Relaxed structures: Fm-3m KBr(100) on P4/nmm LaOBr(001)

4 cells of KBr(100) on 5 of LaOBr(001), with [01-1] along [120]; the film is strained by +0.1% and +0.1% in the plane and +0.3% along its normal. The learned potential PET-MAD placed the film on the substrate, for up to three pairs of terminations. DFT then relaxed up to 6 Å on each side of the interface, with the rest of the substrate held and the rest of the film rigid, and the same atoms of each slab alone.

The interface (54 Br, 24 K, 30 La and 30 O atoms), relaxed in r2SCAN+rVV10:
138
Lattice="4.1433 8.2866 0 -8.2866 4.1433 0 0 0 53.76" pbc="T T F"
Br -6.216 4.146 6.841
Br -2.073 4.146 6.841
Br 2.07 4.146 6.841
Br -2.073 8.29 6.841
Br 2.07 8.29 6.841
La -4.14 2.072 8.43
La 0.003 2.072 8.43
La -4.14 6.215 8.43
La 0.003 6.215 8.43
La -4.14 10.358 8.43
O -2.067 2.072 9.624
O -8.28 4.145 9.627
O -4.136 4.145 9.627
O 0.007 4.145 9.627
O -6.21 6.216 9.624
O -2.067 6.216 9.624
O 2.076 6.216 9.624
O -4.136 8.289 9.627
O 0.007 8.289 9.627
O -2.067 10.359 9.624
La -6.214 4.146 10.827
La -2.071 4.146 10.827
La 2.073 4.146 10.827
La -2.07 8.289 10.827
La 2.073 8.289 10.827
Br -4.143 2.072 12.319
Br 0 2.072 12.319
Br -4.143 6.215 12.319
Br 0 6.215 12.319
Br -4.143 10.358 12.319
Br -6.215 4.143 14.344
Br -2.072 4.143 14.344
Br 2.072 4.143 14.344
Br -2.072 8.287 14.344
Br 2.072 8.287 14.344
La -4.143 2.072 15.837
La 0 2.072 15.837
La -4.143 6.215 15.837
La 0 6.215 15.837
La -4.143 10.358 15.837
O 0 0 17.032
O -2.072 2.072 17.032
O -4.143 4.143 17.032
O 0 4.143 17.032
O -6.215 6.215 17.032
O -2.072 6.215 17.032
O 2.072 6.215 17.032
O -4.143 8.287 17.032
O 0 8.287 17.032
O -2.072 10.358 17.032
La -6.215 4.143 18.226
La -2.072 4.143 18.226
La 2.072 4.143 18.226
La -2.072 8.287 18.226
La 2.072 8.287 18.226
Br -4.143 2.072 19.72
Br 0 2.072 19.72
Br -4.143 6.215 19.72
Br 0 6.215 19.72
Br -4.143 10.358 19.72
Br -6.215 4.143 21.745
Br -2.072 4.143 21.745
Br 2.072 4.143 21.745
Br -2.072 8.287 21.745
Br 2.072 8.287 21.745
La -4.148 2.078 23.23
La 0.007 2.075 23.237
La -4.149 6.212 23.241
La 0.002 6.211 23.227
La -4.141 10.36 23.231
O 0.003 0.009 24.435
O -2.075 2.077 24.429
O -4.149 4.143 24.439
O 0.005 4.143 24.426
O -2.072 6.211 24.429
O 2.08 6.215 24.417
O -4.143 8.284 24.439
O -0.001 8.287 24.412
O -2.079 10.362 24.423
O -6.214 6.216 24.453
La -6.221 4.139 25.64
La -2.069 4.143 25.616
La 2.075 4.153 25.631
La -2.067 8.287 25.607
La 2.068 8.288 25.601
Br -0.038 2.127 27.217
Br -4.107 6.183 27.224
Br 0.064 6.217 27.155
Br -0.071 10.317 27.179
Br -4.141 10.387 27.201
Br -7.051 4.368 30.418
K 0.154 3.354 30.548
K 2.233 7.469 30.547
Br -5.06 8.509 30.464
K -1.899 9.586 30.524
Br -2.888 2.312 30.614
K -3.978 5.419 30.588
Br -0.923 6.492 30.653
K -2.941 2.32 33.825
Br 0.171 3.356 33.806
K -7.087 4.397 33.757
Br -3.989 5.429 33.825
K -0.875 6.47 33.84
Br 2.246 7.496 33.798
K -5.015 8.534 33.77
Br -1.917 9.585 33.792
Br -2.946 2.329 37.072
K 0.162 3.365 37.072
Br -7.089 4.401 37.072
K -3.981 5.436 37.072
Br -0.874 6.472 37.072
K 2.234 7.508 37.072
Br -5.017 8.544 37.072
K -1.91 9.58 37.072
K -2.946 2.329 40.353
Br 0.162 3.365 40.353
K -7.089 4.401 40.353
Br -3.981 5.436 40.353
K -0.874 6.472 40.353
Br 2.234 7.508 40.353
K -5.017 8.544 40.353
Br -1.91 9.58 40.353
Br -2.95 2.328 43.629
K 0.174 3.373 43.639
Br -7.093 4.4 43.629
K -3.97 5.445 43.639
Br -0.879 6.472 43.629
K 2.245 7.516 43.639
Br -5.022 8.543 43.629
K -1.898 9.588 43.639
K -2.945 2.329 46.897
Br 0.162 3.364 46.914
K -7.088 4.401 46.897
Br -3.982 5.436 46.914
K -0.873 6.472 46.897
Br 2.233 7.507 46.914
K -5.017 8.544 46.897
Br -1.91 9.579 46.914

The strained slab of Fm-3m KBr(100) alone (24 Br and 24 K atoms), relaxed in r2SCAN+rVV10:
48
Lattice="4.1433 8.2866 0 -8.2866 4.1433 0 0 0 30.24" pbc="T T F"
Br -2.947 2.338 6.925
K 0.159 3.372 6.949
Br -7.092 4.408 6.916
Br -0.878 6.483 6.927
Br -5.022 8.555 6.919
K -1.915 9.587 6.947
K -3.983 5.441 6.964
K 2.235 7.512 6.956
K -2.946 2.33 10.205
Br 0.162 3.37 10.209
K -7.088 4.403 10.193
Br -3.984 5.443 10.214
K -0.873 6.473 10.209
Br 2.234 7.514 10.212
K -5.016 8.548 10.197
Br -1.913 9.587 10.208
Br -2.947 2.339 13.481
K 0.161 3.375 13.481
Br -7.09 4.411 13.481
K -3.982 5.447 13.481
Br -0.875 6.483 13.481
K 2.232 7.519 13.481
Br -5.018 8.554 13.481
K -1.911 9.59 13.481
K -2.947 2.339 16.762
Br 0.161 3.375 16.762
K -7.09 4.411 16.762
Br -3.982 5.447 16.762
K -0.875 6.483 16.762
Br 2.232 7.519 16.762
K -5.018 8.554 16.762
Br -1.911 9.59 16.762
Br -2.951 2.339 20.038
K 0.172 3.384 20.048
Br -7.095 4.411 20.038
K -3.971 5.455 20.048
Br -0.88 6.482 20.038
K 2.244 7.527 20.048
Br -5.023 8.554 20.038
K -1.899 9.598 20.048
K -2.946 2.34 23.307
Br 0.161 3.374 23.324
K -7.09 4.411 23.307
Br -3.983 5.446 23.324
K -0.875 6.483 23.307
Br 2.232 7.518 23.324
K -5.018 8.555 23.307
Br -1.911 9.589 23.324
